Relaxed point defects in SiSeS (P21/c)

Each is one defect in a periodic cell, named by the atoms that it adds and removes. Nearby atoms may have rearranged, and its site needn't be the most stable one. Unless it was free, the lattice is the bulk crystal's, which may come from another functional.

Cr in place of one Si atom (CrS16Se16Si15, charge +2, atomic moments summing to 1.7 μB), loosely relaxed in r2SCAN+rVV10:
48
Lattice="5.0347 -7.6851 5.6134 5.0347 7.6851 5.6134 -3.2261 0 11.9167" pbc="T T T"
Se 0.812 0.859 2.98
Si 4.393 -1.018 4.899
Se 3.329 -2.904 5.604
S 3.601 0.852 5.582
Se 3.377 4.781 5.643
S -0.234 -0.88 5.956
Cr 5.667 -6.69 6.323
Si 5.603 1.022 6.312
Si 3.644 -2.85 7.864
Si 3.613 4.864 7.925
S 2.84 -4.692 8.61
S 5.662 -3.032 8.575
Se 2.595 -0.957 8.6
Se 5.932 0.976 8.588
S 2.851 2.987 8.601
S 5.621 4.726 8.648
Se -0.629 0.98 8.917
Si 4.843 -4.852 9.32
Si 4.853 2.849 9.341
Si 2.821 -1.026 10.888
Si 2.783 6.689 10.869
S 8.669 0.844 11.232
S 2.05 0.856 11.548
Se 5.219 -4.832 11.565
Se 1.694 -2.888 11.562
S 4.817 -0.876 11.634
Se 5.173 2.858 11.601
Se 1.649 4.848 11.577
S -1.806 -0.841 11.855
Si 4.073 -6.679 12.26
Si 4.048 1.01 12.297
Si 1.97 -2.825 13.837
Si 1.97 4.878 13.839
Se 7.503 -0.967 14.203
S 1.247 -4.734 14.517
S 3.989 -2.949 14.545
Se 0.847 -0.981 14.546
S 1.198 3.003 14.523
Se 4.313 0.97 14.577
S 3.973 4.731 14.581
Si 3.267 -4.849 15.188
Si 3.207 2.841 15.246
Si 1.175 6.657 16.801
S 7.095 0.897 17.169
Se 3.547 -4.845 17.493
S 3.172 -0.837 17.542
Se 3.471 2.906 17.533
Se 5.913 -0.924 20.161

Cr in place of one Si atom (CrS16Se16Si15, atomic moments summing to 1.8 μB), relaxed in r2SCAN+rVV10:
48
Lattice="5.0347 -7.6851 5.6134 5.0347 7.6851 5.6134 -3.2261 0 11.9167" pbc="T T T"
Se 0.944 0.95 3.004
Si 4.388 -1.012 4.919
Si 4.387 6.65 4.921
Se 3.287 -2.867 5.633
S 3.652 0.879 5.604
Se 3.262 4.807 5.644
S -0.244 -0.872 5.955
Si 3.606 -2.846 7.897
Si 3.582 4.849 7.899
S 2.855 -4.723 8.6
S 5.62 -2.993 8.601
Se 2.488 -0.997 8.601
Se 6.001 0.998 8.573
S 2.858 2.959 8.596
S 5.594 4.731 8.612
Se -0.646 0.994 8.918
Si 4.865 -4.867 9.312
Si 4.873 2.836 9.296
Si 2.782 -1.009 10.869
Si 2.774 6.686 10.87
S 8.644 0.832 11.207
Se 5.178 -4.823 11.57
Se 1.638 -2.838 11.581
S 4.793 -0.882 11.583
S 2.053 0.884 11.55
Se 5.19 2.849 11.558
Se 1.649 4.85 11.591
S -1.868 -0.944 11.917
Si 4.064 -6.67 12.272
Si 4.062 1.01 12.267
Si 1.97 -2.82 13.841
Si 1.973 4.864 13.852
Se 7.486 -0.993 14.221
S 1.26 -4.714 14.54
S 3.993 -2.935 14.52
Se 4.365 0.989 14.534
S 1.234 2.975 14.536
S 3.989 4.721 14.549
Se 0.839 -0.989 14.572
Si 3.282 -4.829 15.224
Si 3.247 2.837 15.243
S 7.085 0.892 17.176
Se 3.627 -4.814 17.477
S 3.174 -0.874 17.541
Se 3.559 2.856 17.505
Cr 2.449 -6.665 18.232
Si 2.442 1.016 18.225
Se 5.891 -0.979 20.182

Cr in place of one Si atom (CrS16Se16Si15, charge -2, atomic moments summing to 3.3 μB), loosely relaxed in r2SCAN+rVV10:
48
Lattice="5.0347 -7.6851 5.6134 5.0347 7.6851 5.6134 -3.2261 0 11.9167" pbc="T T T"
Se 1.219 1.056 3.162
Si 4.37 -1.014 4.925
Si 4.366 6.647 4.929
S 3.661 0.885 5.616
Se 3.129 4.797 5.624
Se 3.242 -2.841 5.662
S -0.231 -0.815 6.077
Cr 5.682 -6.67 6.338
Si 3.589 4.828 7.83
Si 3.64 -2.888 7.924
S 5.613 4.668 8.532
S 2.97 -4.789 8.586
Se 2.468 -1.041 8.6
Se 6.004 0.97 8.55
S 2.854 2.953 8.591
S 5.625 -2.941 8.662
Se -0.752 1.057 9.024
Si 5.012 -4.915 9.342
Si 4.873 2.81 9.262
Si 2.77 -1.012 10.857
Si 2.838 6.695 10.878
S 8.577 0.816 10.954
S 2.065 0.889 11.545
Se 5.208 2.826 11.527
Se 1.714 4.832 11.519
Se 1.588 -2.805 11.569
S 4.791 -0.892 11.55
Se 5.08 -4.751 11.65
S -2.002 -1.208 12.036
Si 4.08 0.997 12.25
Si 4.022 -6.611 12.367
Si 1.949 -2.796 13.829
Si 1.983 4.82 13.793
Se 7.631 -0.947 14.214
S 3.967 -2.888 14.46
Se 4.402 0.96 14.514
S 1.271 2.905 14.457
S 4.01 4.67 14.491
S 1.222 -4.651 14.552
Se 0.812 -0.965 14.581
Si 3.261 2.809 15.202
Si 3.227 -4.713 15.374
S 7.072 0.871 17.176
Se 3.485 -4.523 17.548
S 3.168 -0.894 17.528
Se 3.547 2.844 17.466
Si 2.45 1 18.211
Se 5.898 -1.078 20.141

Cr in place of one Si atom (CrS16Se16Si15, charge -4, atomic moments summing to 3.3 μB), loosely relaxed in r2SCAN+rVV10:
48
Lattice="5.0347 -7.6851 5.6134 5.0347 7.6851 5.6134 -3.2261 0 11.9167" pbc="T T T"
Se 1.248 1.096 3.112
Si 4.414 6.591 4.925
Se 3.283 -2.8 5.629
S 3.75 0.878 5.603
Se 3.109 4.799 5.662
S -0.268 -0.815 6.044
Si 3.591 -2.843 7.917
Si 3.65 4.784 7.86
S 2.982 -4.797 8.521
S 5.693 4.706 8.466
Se 2.344 -1.069 8.556
Se 6.047 0.947 8.572
S 5.583 -2.892 8.665
S 3 2.922 8.679
Se -0.785 1.046 8.943
Si 5.006 -4.894 9.289
Si 5.059 2.865 9.37
Si 2.401 -0.869 10.87
S 8.695 0.793 10.917
Si 2.796 6.636 10.884
S 1.229 0.713 11.385
Se 1.596 -2.929 11.534
Se 5.545 2.858 11.502
Se 5.059 -4.763 11.595
S 4.341 -0.548 11.624
Se 1.783 4.72 11.56
S -1.95 -1.27 12.013
Si 3.956 -6.612 12.303
Si 3.607 1.448 12.396
Cr -2.438 0.985 12.553
Si 1.984 -2.811 13.753
Si 2.069 4.697 13.845
Se 7.596 -1.027 14.225
S 4.007 -2.917 14.404
S 1.239 -4.64 14.543
S 4.088 4.611 14.516
Se 0.946 -0.937 14.565
Se 4.618 0.971 14.646
S 1.369 2.841 14.612
Si 3.248 -4.713 15.344
Si 3.421 2.715 15.293
Si 1.253 -1.013 16.834
S 6.996 0.82 17.135
Se 3.475 -4.473 17.519
S 3.263 -0.88 17.547
Se 3.563 2.895 17.574
Si 2.529 1.01 18.249
Se 5.944 -1.191 20.142

Cr in place of one Si atom (CrS16Se16Si15, charge -3, atomic moments summing to 2.8 μB), relaxed in r2SCAN+rVV10:
48
Lattice="5.0347 -7.6851 5.6134 5.0347 7.6851 5.6134 -3.2261 0 11.9167" pbc="T T T"
Se 1.216 1.075 3.145
Si 4.408 -1.02 4.933
Se 3.264 -2.851 5.638
S 3.692 0.874 5.616
Se 3.138 4.804 5.615
S -0.252 -0.813 6.059
Si 3.619 4.821 7.822
Si 3.613 -2.871 7.913
S 2.964 -4.791 8.55
S 5.64 4.707 8.509
Se 2.402 -1.059 8.572
Se 6.017 0.965 8.569
S 2.921 2.946 8.581
S 5.591 -2.909 8.679
Se -0.737 1.065 8.986
Si 4.997 -4.902 9.32
Si 4.946 2.845 9.308
Si 2.614 -0.94 10.848
S 8.64 0.806 10.943
Si 2.814 6.67 10.872
S 1.714 0.854 11.422
Se 5.295 2.853 11.504
Se 1.764 4.768 11.533
Se 5.052 -4.743 11.622
Se 1.576 -2.847 11.558
S 4.567 -0.708 11.633
S -1.942 -1.217 11.99
Si 3.995 -6.61 12.337
Si 3.779 1.21 12.357
Cr -2.506 1 12.601
Si 1.977 -2.801 13.796
Si 2.053 4.742 13.811
Se 7.597 -0.985 14.213
S 3.996 -2.89 14.438
S 1.342 2.851 14.51
S 4.075 4.602 14.496
S 1.253 -4.649 14.551
Se 0.87 -0.963 14.582
Se 4.512 0.925 14.633
Si 3.351 2.735 15.263
Si 3.259 -4.707 15.362
Si 1.185 6.628 16.832
S 7.038 0.851 17.156
Se 3.483 -4.507 17.543
Se 3.525 2.88 17.544
S 3.194 -0.899 17.554
Si 2.477 1 18.24
Se 5.942 -1.15 20.134

Cr in place of one Si atom (CrS16Se16Si15, charge -1, atomic moments summing to 2.6 μB), loosely relaxed in r2SCAN+rVV10:
48
Lattice="5.0347 -7.6851 5.6134 5.0347 7.6851 5.6134 -3.2261 0 11.9167" pbc="T T T"
Se 1.149 1.11 3.031
Si 4.378 -1 4.92
Si 4.312 6.59 4.9
S 3.651 0.89 5.613
Se 3.206 4.709 5.625
Se 3.288 -2.848 5.659
S -0.213 -0.83 5.981
Cr 5.546 -6.636 6.288
Si 3.617 -2.839 7.926
Si 3.578 4.825 7.858
S 2.938 -4.747 8.583
Se 2.439 -1.015 8.621
Se 5.999 0.994 8.554
S 2.85 2.951 8.612
S 5.598 4.704 8.569
S 5.608 -2.895 8.661
Se -0.689 1.02 8.944
Si 4.968 -4.851 9.32
Si 4.872 2.829 9.283
Si 2.768 -1.013 10.88
Si 2.822 6.687 10.863
S 8.467 0.7 11.136
Se 5.204 2.843 11.545
Se 1.701 4.832 11.537
Se 5.137 -4.766 11.614
Se 1.628 -2.838 11.602
S 4.791 -0.886 11.564
S 2.058 0.885 11.569
S -1.996 -1.013 11.924
Si 4.058 -6.633 12.291
Si 4.077 1.006 12.259
Si 1.979 4.836 13.808
Si 1.977 -2.817 13.865
Se 7.567 -0.972 14.207
S 3.993 -2.906 14.539
Se 4.403 0.986 14.522
S 1.269 2.933 14.492
S 3.998 4.711 14.517
S 1.27 -4.692 14.59
Se 0.824 -0.986 14.575
Si 3.27 2.832 15.219
Si 3.292 -4.787 15.329
S 7.086 0.873 17.171
Se 3.659 -4.771 17.547
S 3.173 -0.863 17.519
Se 3.565 2.859 17.485
Si 2.444 1.022 18.212
Se 5.844 -1.065 20.144

Cr in place of one Si atom (CrS16Se16Si15, charge +1, atomic moments summing to 1.1 μB), loosely relaxed in r2SCAN+rVV10:
48
Lattice="5.0347 -7.6851 5.6134 5.0347 7.6851 5.6134 -3.2261 0 11.9167" pbc="T T T"
Se 0.827 0.865 2.968
Si 4.396 -1.02 4.918
Si 4.367 6.663 4.885
Se 3.313 -2.894 5.626
S 3.642 0.861 5.605
Se 3.325 4.817 5.655
S -0.24 -0.892 5.955
Si 5.66 1.015 6.315
Si 3.61 -2.849 7.889
Si 3.614 4.869 7.928
S 2.843 -4.718 8.619
S 5.643 -3.03 8.572
Se 2.511 -0.997 8.599
Se 5.989 0.996 8.583
S 2.869 2.986 8.599
S 5.618 4.745 8.645
Se -0.602 1.001 8.914
Si 4.845 -4.853 9.317
Si 4.883 2.841 9.312
Si 2.79 -1.018 10.873
Si 2.772 6.69 10.877
S 8.672 0.873 11.224
S 2.05 0.875 11.543
Se 5.241 -4.854 11.556
Se 1.642 -2.851 11.579
S 4.79 -0.889 11.611
Se 5.187 2.848 11.575
Se 1.641 4.851 11.589
S -1.831 -0.846 11.837
Si 4.085 -6.686 12.264
Si 4.054 1.009 12.279
Si 1.955 -2.828 13.839
Si 1.966 4.876 13.852
Se 7.494 -0.972 14.217
S 1.251 -4.743 14.524
S 3.98 -2.944 14.537
Se 4.344 1.001 14.548
S 1.213 2.999 14.54
Se 0.833 -0.995 14.57
S 3.969 4.745 14.573
Si 3.27 -4.848 15.18
Si 3.23 2.848 15.256
S 7.103 0.903 17.185
Se 3.562 -4.849 17.486
S 3.178 -0.872 17.545
Se 3.547 2.862 17.518
Cr 2.443 -6.689 18.229
Se 5.878 -0.944 20.165
